Relaxed point defects in YRh2Sn (I4/mmm)

Each is one defect in a periodic cell, named by the atoms that it adds and removes. Nearby atoms may have rearranged, and its site needn't be the most stable one. Unless it was free, the lattice is the bulk crystal's, which may come from another functional.

One interstitial He atom (HeRh8Sn4Y4), relaxed in r2SCAN with the lattice free:
17
Lattice="-4.4882 5.1494 0.0979 9.2001 0.2235 -0.1907 -22.8507 -0.565 -5.9206" pbc="T T T"
Y -13.431 -0.028 -5.919
Rh -13.681 2.98 -5.055
Rh -18.265 2.129 -4.437
Rh -20.509 4.745 -4.377
Rh -15.918 4.292 -4.082
He -4.521 1.769 -3.211
Y -11.566 2.128 -3.155
Sn -9.133 -0.122 -3.047
Sn -9.046 4.414 -2.962
Y -6.691 2.127 -2.948
Rh -2.167 4.643 -1.828
Rh 0.019 2.439 -1.663
Rh -2.267 0.054 -1.573
Rh -4.568 3.209 -1.124
Y 4.359 0.513 -0.273
Sn 6.891 2.626 -0.164
Sn 2.294 3.205 -0.128
